Relaxed surfaces of MnIr5Co2 (Amm2)

Miller indices refer to the conventional cell with roughly a = 4.3 Å, b = 5.3 Å, c = 9.2 Å. A slab's termination, or an adsorbate's site, needn't be the most stable one. Unless it was free, the lattice is the bulk crystal's, which may come from another functional.

A (100) slab (8 Co, 20 Ir and 4 Mn atoms), relaxed in RPBE with the first 16 atoms held:
32
Lattice="5.4407 0 0 0 9.3101 0 0 0 20.7842" pbc="T T F"
Mn 0 0.007 5.829
Mn 2.72 4.662 5.829
Ir 1.377 2.345 5.948
Ir 4.064 2.345 5.948
Ir 0 4.621 5.925
Ir 1.343 7 5.948
Ir 4.097 7 5.948
Ir 2.72 9.276 5.925
Ir 1.346 0.752 8.065
Ir 4.095 0.752 8.065
Co 0 3.103 8.065
Co 2.72 3.118 8.065
Ir 1.375 5.408 8.065
Ir 4.066 5.408 8.065
Co 0 7.773 8.065
Co 2.72 7.758 8.065
Ir 1.364 2.349 10.212
Ir 4.077 2.349 10.212
Ir 0 4.621 10.205
Mn 2.72 4.634 10.193
Ir 1.356 7.004 10.212
Ir 4.084 7.004 10.212
Mn 0 9.289 10.193
Ir 2.72 9.276 10.205
Ir 1.336 0.727 12.323
Ir 4.105 0.727 12.323
Co 0 3.086 12.293
Co 2.72 3.086 12.318
Ir 1.385 5.382 12.323
Ir 4.056 5.382 12.323
Co 0 7.741 12.318
Co 2.72 7.741 12.293

A (100) slab (8 Co, 20 Ir and 4 Mn atoms), relaxed in RPBE with the first 16 atoms held:
32
Lattice="5.4407 0 0 0 9.3101 0 0 0 20.7842" pbc="T T F"
Ir 1.338 0.74 5.948
Ir 4.103 0.74 5.948
Ir 1.382 5.395 5.948
Ir 4.058 5.395 5.948
Co 0 3.095 5.978
Co 2.72 3.097 5.958
Co 0 7.752 5.958
Co 2.72 7.75 5.978
Mn 0 0.002 8.065
Ir 1.36 2.357 8.065
Ir 4.081 2.357 8.065
Ir 0 4.624 8.065
Mn 2.72 4.657 8.065
Ir 1.361 7.013 8.065
Ir 4.08 7.013 8.065
Ir 2.72 9.279 8.065
Ir 1.355 0.763 10.207
Ir 4.086 0.763 10.207
Co 0 3.108 10.229
Co 2.72 3.136 10.181
Ir 1.366 5.418 10.207
Ir 4.075 5.418 10.207
Co 0 7.792 10.181
Co 2.72 7.764 10.229
Ir 1.381 2.359 12.323
Ir 4.06 2.359 12.323
Ir 1.339 7.014 12.323
Ir 4.101 7.014 12.323
Mn 0 0.02 12.445
Ir 0 4.634 12.355
Mn 2.72 4.675 12.445
Ir 2.72 9.289 12.355

A (100) slab with N added as an adsorbate (16 Co, 40 Ir, 8 Mn and 1 N atoms, net moment 0.6 μB), relaxed in RPBE with the first 32 atoms held:
65
Lattice="5.4407 9.3101 0 -5.4407 9.3101 0 0 0 20.7842" pbc="T T F"
Mn 0 0.007 5.829
Mn -2.72 4.662 5.829
Mn 2.72 4.662 5.829
Mn 0 9.317 5.829
Ir 0 4.621 5.925
Ir -1.343 7 5.948
Ir 1.343 7 5.948
Ir -2.72 9.276 5.925
Ir 2.72 9.276 5.925
Ir -4.064 11.655 5.948
Ir -1.377 11.655 5.948
Ir 1.377 11.655 5.948
Ir 4.064 11.655 5.948
Ir 0 13.931 5.925
Ir -1.343 16.31 5.948
Ir 1.343 16.31 5.948
Co 0 3.103 8.065
Ir -1.375 5.408 8.065
Ir 1.375 5.408 8.065
Co -2.72 7.758 8.065
Co 0 7.773 8.065
Co 2.72 7.758 8.065
Ir -4.095 10.063 8.065
Ir -1.346 10.063 8.065
Ir 1.346 10.063 8.065
Ir 4.095 10.063 8.065
Co -2.72 12.428 8.065
Co 0 12.413 8.065
Co 2.72 12.428 8.065
Ir -1.375 14.718 8.065
Ir 1.375 14.718 8.065
Co 0 17.083 8.065
Ir -1.37 2.349 10.199
Ir 1.371 2.357 10.228
Ir 0.01 4.627 10.216
Ir -4.082 7.007 10.209
Ir -1.359 7.007 10.209
Ir 1.357 6.993 10.229
Ir 4.084 6.993 10.229
Ir -2.72 9.278 10.203
Mn -0.002 9.289 10.192
Ir 2.72 9.274 10.2
Ir -1.371 11.667 10.228
Ir 1.37 11.659 10.199
Mn -2.72 13.946 10.156
Ir -0.01 13.937 10.216
Mn 2.72 13.947 10.195
Mn 0.002 18.599 10.192
Co -0.079 3.045 12.287
Ir -1.394 5.39 12.325
Co -2.72 7.745 12.294
Co -0.013 7.744 12.325
Co 2.72 7.813 12.295
Ir -4.104 10.033 12.327
Ir -1.336 10.033 12.327
Ir 1.333 10.045 12.317
Ir 4.108 10.045 12.317
Co 0.079 12.355 12.287
Co 2.72 12.403 12.311
Ir 1.394 14.7 12.325
Co 0.013 17.054 12.325
Ir 1.315 5.42 12.395
Co -2.72 12.333 12.379
Ir -1.315 14.73 12.395
N -2.72 13.882 13.387

A (100) slab with O added as an adsorbate (16 Co, 40 Ir, 8 Mn and 1 O atoms, net moment 0.5 μB), relaxed in RPBE with the first 32 atoms held:
65
Lattice="5.4407 9.3101 0 -5.4407 9.3101 0 0 0 20.7842" pbc="T T F"
Mn 0 0.007 5.829
Mn -2.72 4.662 5.829
Mn 2.72 4.662 5.829
Mn 0 9.317 5.829
Ir 0 4.621 5.925
Ir -1.343 7 5.948
Ir 1.343 7 5.948
Ir -2.72 9.276 5.925
Ir 2.72 9.276 5.925
Ir -4.064 11.655 5.948
Ir -1.377 11.655 5.948
Ir 1.377 11.655 5.948
Ir 4.064 11.655 5.948
Ir 0 13.931 5.925
Ir -1.343 16.31 5.948
Ir 1.343 16.31 5.948
Co 0 3.103 8.065
Ir -1.375 5.408 8.065
Ir 1.375 5.408 8.065
Co -2.72 7.758 8.065
Co 0 7.773 8.065
Co 2.72 7.758 8.065
Ir -4.095 10.063 8.065
Ir -1.346 10.063 8.065
Ir 1.346 10.063 8.065
Ir 4.095 10.063 8.065
Co -2.72 12.428 8.065
Co 0 12.413 8.065
Co 2.72 12.428 8.065
Ir -1.375 14.718 8.065
Ir 1.375 14.718 8.065
Co 0 17.083 8.065
Ir -1.363 2.349 10.208
Ir 1.36 2.343 10.22
Ir 0.001 4.617 10.2
Ir -4.081 7.002 10.231
Ir -1.366 7 10.224
Ir 1.356 7 10.21
Ir 4.09 7.006 10.237
Ir -2.735 9.279 10.223
Mn -0.007 9.284 10.191
Ir 2.722 9.27 10.204
Ir -1.37 11.658 10.207
Ir 1.361 11.657 10.206
Mn -2.721 13.941 10.187
Ir -0.004 13.934 10.199
Mn 2.716 13.947 10.19
Mn 0.002 18.605 10.196
Co 0.012 3.073 12.287
Ir -1.38 5.377 12.321
Ir 1.381 5.384 12.321
Co -0.015 7.728 12.316
Co 2.734 7.731 12.294
Ir 1.337 10.031 12.32
Ir -1.284 10.063 12.317
Ir 4.045 10.073 12.329
Co -2.741 12.372 12.309
Co -0.012 12.389 12.287
Co 2.73 12.386 12.316
Ir 1.388 14.615 12.32
Ir -1.391 14.679 12.325
Co -2.669 7.693 12.375
Ir -4.105 10.11 12.406
Co -0.063 16.994 12.411
O -4.094 8.415 13.464

A (100) slab with O added as an adsorbate (16 Co, 40 Ir, 8 Mn and 1 O atoms, net moment 0.2 μB), relaxed in RPBE with the first 32 atoms held:
65
Lattice="5.4407 9.3101 0 -5.4407 9.3101 0 0 0 20.7842" pbc="T T F"
Ir -1.382 5.395 5.948
Ir 1.382 5.395 5.948
Ir -4.103 10.05 5.948
Ir -1.338 10.05 5.948
Ir 1.338 10.05 5.948
Ir 4.103 10.05 5.948
Ir -1.382 14.705 5.948
Ir 1.382 14.705 5.948
Co 0 3.095 5.978
Co -2.72 7.75 5.978
Co 0 7.752 5.958
Co 2.72 7.75 5.978
Co -2.72 12.408 5.958
Co 0 12.405 5.978
Co 2.72 12.408 5.958
Co 0 17.063 5.958
Mn 0 0.002 8.065
Ir -1.36 2.357 8.065
Ir 1.36 2.357 8.065
Ir 0 4.624 8.065
Mn -2.72 4.657 8.065
Mn 2.72 4.657 8.065
Ir -4.08 7.013 8.065
Ir -1.361 7.013 8.065
Ir 1.361 7.013 8.065
Ir 4.08 7.013 8.065
Ir -2.72 9.279 8.065
Mn 0 9.312 8.065
Ir 2.72 9.279 8.065
Ir -1.36 11.668 8.065
Ir 1.36 11.668 8.065
Ir 0 13.934 8.065
Co 0 3.115 10.218
Ir -1.366 5.431 10.234
Ir 1.366 5.431 10.234
Co -2.712 7.751 10.235
Co 0 7.786 10.17
Co 2.712 7.751 10.235
Ir -4.086 10.074 10.195
Ir -1.35 10.062 10.222
Ir 1.35 10.062 10.222
Ir 4.086 10.074 10.195
Co -2.722 12.447 10.177
Co 0 12.415 10.23
Co 2.722 12.447 10.177
Ir -1.364 14.721 10.201
Ir 1.364 14.721 10.201
Co 0 17.103 10.18
Ir -4.083 6.999 12.317
Ir 4.083 6.999 12.317
Ir -2.771 9.315 12.343
Ir 2.771 9.315 12.343
Ir -4.051 11.669 12.317
Ir -1.381 11.68 12.321
Ir 1.381 11.68 12.321
Ir 4.051 11.669 12.317
Mn 0 0.012 12.44
Ir 0 4.592 12.355
Mn -2.718 4.677 12.431
Mn 2.718 4.677 12.431
Ir -1.415 6.981 12.411
Ir 1.415 6.981 12.411
Ir 0 13.946 12.354
Mn 0 9.368 12.499
O 0 7.81 13.624
